Relaxed surfaces of Ta2C3W (P63mc)

Miller indices refer to the conventional cell with roughly a = 3.0 Å, c = 16.1 Å. A slab's termination, or an adsorbate's site, needn't be the most stable one. Unless it was free, the lattice is the bulk crystal's, which may come from another functional.

A (10-10) slab (24 C, 16 Ta and 8 W atoms), relaxed in PBEsol:
48
Lattice="3.0404 0 0 0 16.094 0 0 0 26.3099" pbc="T T F"
Ta 1.52 10.599 7.64
W 1.52 13.455 7.673
C 0 9.227 8.215
C 0 14.752 8.238
C 0 12.075 8.435
Ta 1.52 15.972 9.222
Ta 1.52 8.069 9.262
C 0 1.243 9.924
C 0 6.715 10.048
Ta 0 10.627 10.109
W 0 13.45 10.113
C 0 4.084 10.457
Ta 1.52 2.596 10.876
C 1.52 14.766 10.92
W 1.52 5.42 11.009
C 1.52 9.266 10.961
C 1.52 12.098 10.991
Ta 0 0.051 11.814
Ta 0 8.009 11.881
C 1.52 1.277 12.67
Ta 1.52 10.624 12.734
W 1.52 13.47 12.697
C 1.52 4.068 12.75
C 1.52 6.709 12.765
C 0 14.756 13.545
Ta 0 2.577 13.576
W 0 5.423 13.612
C 0 9.324 13.64
C 0 12.115 13.56
Ta 1.52 16.056 14.429
Ta 1.52 8.098 14.496
C 0 1.219 15.348
C 0 4.051 15.319
W 0 13.467 15.301
C 0 6.719 15.39
Ta 0 10.643 15.434
C 1.52 12.131 15.852
Ta 1.52 2.58 16.201
W 1.52 5.403 16.197
C 1.52 14.762 16.262
C 1.52 9.29 16.386
Ta 0 0.022 17.048
Ta 0 7.925 17.088
C 1.52 4.028 17.874
C 1.52 1.18 18.095
C 1.52 6.705 18.072
W 0 5.408 18.637
Ta 0 2.552 18.67

A (10-11) slab (24 C, 16 Ta and 8 W atoms), relaxed in PBEsol with the first 21 atoms held:
48
Lattice="3.0404 0 0 1.5202 16.308 0 0 0 27.4594" pbc="T T F"
C 1.52 5.608 11.555
Ta 3.04 1.401 11.756
W 3.04 4.199 12.214
Ta 1.52 9.484 12.189
Ta 3.04 15.03 12.207
W 1.52 12.282 12.647
C 3.04 8.042 12.843
C 3.04 10.817 13.297
C 1.52 16.125 13.276
Ta 1.52 6.663 13.506
C 3.04 2.592 13.73
C 3.04 13.408 13.72
C 3.04 5.183 14.154
Ta 1.52 0.976 14.355
W 1.52 3.774 14.812
Ta 3.04 9.059 14.788
Ta 1.52 14.605 14.806
W 3.04 11.857 15.246
C 1.52 7.617 15.441
C 1.52 10.392 15.895
C 3.04 15.7 15.874
W 1.52 12.93 7.767
C 3.04 11.517 8.281
C 3.04 14.19 8.462
Ta 1.52 15.277 9.606
Ta 3.04 9.879 9.675
C 1.52 8.405 10.109
W 3.04 12.656 10.115
C 1.52 0.189 10.562
C 1.52 11.176 10.774
Ta 3.04 7.098 10.965
C 1.52 13.84 11.104
C 1.52 2.935 11.493
Ta 3.04 6.255 16.092
C 1.52 2.172 16.293
C 1.52 12.997 16.363
C 1.52 4.786 16.771
Ta 3.04 0.588 16.946
Ta 1.52 8.58 17.288
W 3.04 3.38 17.364
Ta 3.04 14.231 17.363
C 3.04 7.354 18.137
Ta 1.52 5.784 18.605
C 1.52 15.215 18.589
C 3.04 1.768 18.83
Ta 1.52 0.181 19.369
C 3.04 4.427 19.406
W 1.52 3.047 19.759

A (10-12) slab (30 C, 20 Ta and 10 W atoms), relaxed in PBEsol with the first 20 atoms held:
60
Lattice="3.0404 0 0 0 16.9337 0 0 0 27.39" pbc="T T F"
C 0 3.627 11.621
C 0 9.325 11.639
W 1.52 2.134 12.056
C 1.52 14.574 12.433
C 0 11.821 12.455
Ta 0 7.36 12.842
C 1.52 0.313 13.307
C 1.52 5.835 13.267
Ta 0 4.37 13.711
W 0 10.055 13.724
Ta 1.52 12.837 13.711
Ta 0 15.554 13.676
C 1.52 2.808 14.123
C 1.52 8.507 14.141
W 0 1.315 14.558
C 0 13.755 14.935
C 1.52 11.002 14.957
Ta 1.52 6.541 15.345
C 0 5.016 15.769
C 0 16.428 15.809
C 0 13.203 7.586
Ta 0 8.935 7.962
C 1.52 7.451 8.109
Ta 1.52 14.328 8.57
C 1.52 1.764 8.661
Ta 0 6.017 8.737
Ta 0 0.316 8.758
W 0 11.743 8.864
C 1.52 4.474 9.059
C 1.52 10.123 9.096
W 0 2.969 9.585
C 0 15.366 9.83
C 1.52 12.672 9.978
Ta 1.52 8.213 10.321
C 0 6.645 10.715
C 0 1.086 10.824
Ta 1.52 5.154 11.198
Ta 0 13.689 11.181
Ta 1.52 16.34 11.158
W 1.52 10.877 11.269
Ta 1.52 3.579 16.208
W 1.52 9.281 16.195
Ta 1.52 14.738 16.16
Ta 0 11.961 16.253
C 0 7.73 16.583
C 0 1.992 16.659
W 1.52 0.489 17.05
C 0 10.217 17.522
C 1.52 12.903 17.471
Ta 0 5.682 17.895
C 1.52 15.602 18.299
C 1.52 4.148 18.382
W 0 8.404 18.543
Ta 0 2.64 18.638
Ta 0 13.882 18.638
C 1.52 7.067 18.755
Ta 1.52 11.277 18.878
C 1.52 1.182 19.205
W 0 16.715 19.391
C 0 12.269 19.862

A (20-21) slab (48 C, 32 Ta and 16 W atoms), relaxed in PBEsol with the first 44 atoms held:
96
Lattice="3.0404 0 0 1.5202 32.2955 0 0 0 28.2401" pbc="T T F"
C 1.52 0.746 11.704
C 1.52 3.548 11.933
C 1.52 24.95 11.923
Ta 3.04 15.608 12.039
C 1.52 6.165 12.147
C 1.52 27.752 12.152
C 1.52 30.368 12.366
Ta 1.52 10.079 12.467
Ta 3.04 1.987 12.686
W 1.52 12.905 12.699
Ta 3.04 23.629 12.695
W 3.04 4.813 12.917
C 1.52 16.786 13.016
C 3.04 8.695 13.235
C 1.52 19.588 13.245
Ta 3.04 31.649 13.351
C 3.04 11.497 13.464
C 1.52 22.205 13.459
C 3.04 14.113 13.678
Ta 1.52 26.12 13.78
Ta 1.52 7.373 14.007
Ta 3.04 18.028 13.998
W 1.52 28.946 14.011
W 3.04 20.854 14.229
C 3.04 0.531 14.328
C 3.04 24.735 14.547
C 3.04 3.333 14.557
Ta 1.52 15.394 14.663
C 3.04 5.95 14.771
C 3.04 27.537 14.776
C 3.04 30.154 14.99
Ta 3.04 9.865 15.092
Ta 1.52 1.773 15.31
W 3.04 12.691 15.323
Ta 1.52 23.414 15.319
W 1.52 4.599 15.542
C 3.04 16.572 15.64
C 1.52 8.48 15.859
C 3.04 19.374 15.87
Ta 1.52 31.434 15.976
C 1.52 11.282 16.088
C 3.04 21.99 16.084
C 1.52 13.899 16.302
Ta 3.04 25.905 16.404
W 1.52 13.144 7.778
C 3.04 11.783 8.412
C 3.04 14.456 8.369
Ta 1.52 26.551 8.707
W 1.52 29.41 9.002
C 3.04 25.132 9.166
Ta 1.52 15.634 9.419
C 3.04 27.956 9.618
C 3.04 30.654 9.685
Ta 3.04 10.263 9.933
W 3.04 13.069 10.145
Ta 1.52 23.886 10.114
C 3.04 16.936 10.254
C 1.52 8.832 10.483
C 3.04 22.457 10.771
Ta 1.52 31.758 10.798
C 1.52 11.65 10.921
C 1.52 14.331 11.035
C 3.04 19.764 10.978
Ta 3.04 26.362 11.163
Ta 1.52 18.243 11.308
Ta 3.04 7.593 11.443
W 3.04 29.169 11.42
W 1.52 21.067 11.621
Ta 3.04 7.174 16.615
Ta 1.52 17.829 16.618
W 3.04 28.736 16.617
W 1.52 20.64 16.823
C 1.52 0.297 16.989
C 1.52 27.348 17.012
C 1.52 3.12 17.151
Ta 3.04 15.204 17.228
C 1.52 24.481 17.269
C 1.52 5.765 17.411
Ta 1.52 9.592 17.622
C 1.52 29.967 17.693
Ta 3.04 1.595 17.933
Ta 3.04 23.076 17.88
W 3.04 4.413 18.119
C 1.52 16.267 18.379
C 1.52 19.137 18.403
C 3.04 8.437 18.566
Ta 3.04 31.266 18.586
C 1.52 21.796 18.787
Ta 3.04 17.591 19.064
Ta 1.52 6.911 19.158
W 3.04 20.459 19.255
C 3.04 0.062 19.713
C 3.04 2.928 19.711
C 3.04 5.626 20.068
Ta 1.52 1.398 20.387
W 1.52 4.281 20.533
